Relaxed crystal structures

Sc6Hf21C25 (R-3m), relaxed in PBEsol:
{"group": "R-3m", "cell": {"a": 9.783, "c": 24.003}, "sites": [["Sc", "18h", 0.1111, 0.8889, 0.0555], ["Hf", "18h", 0.4489, 0.5511, 0.0573], ["Hf", "18h", 0.7835, 0.2165, 0.0574], ["Hf", "6c", 0, 0, 0.1666], ["Hf", "3b", 0, 0, 0.5], ["Hf", "18g", 0.3338, 0, 0.5], ["C", "3a", 0, 0, 0], ["C", "18f", 0.3384, 0, 0], ["C", "18h", 0.8871, 0.1129, 0.1118], ["C", "18h", 0.2233, 0.7767, 0.1109], ["C", "18h", 0.5554, 0.4446, 0.1102]]}
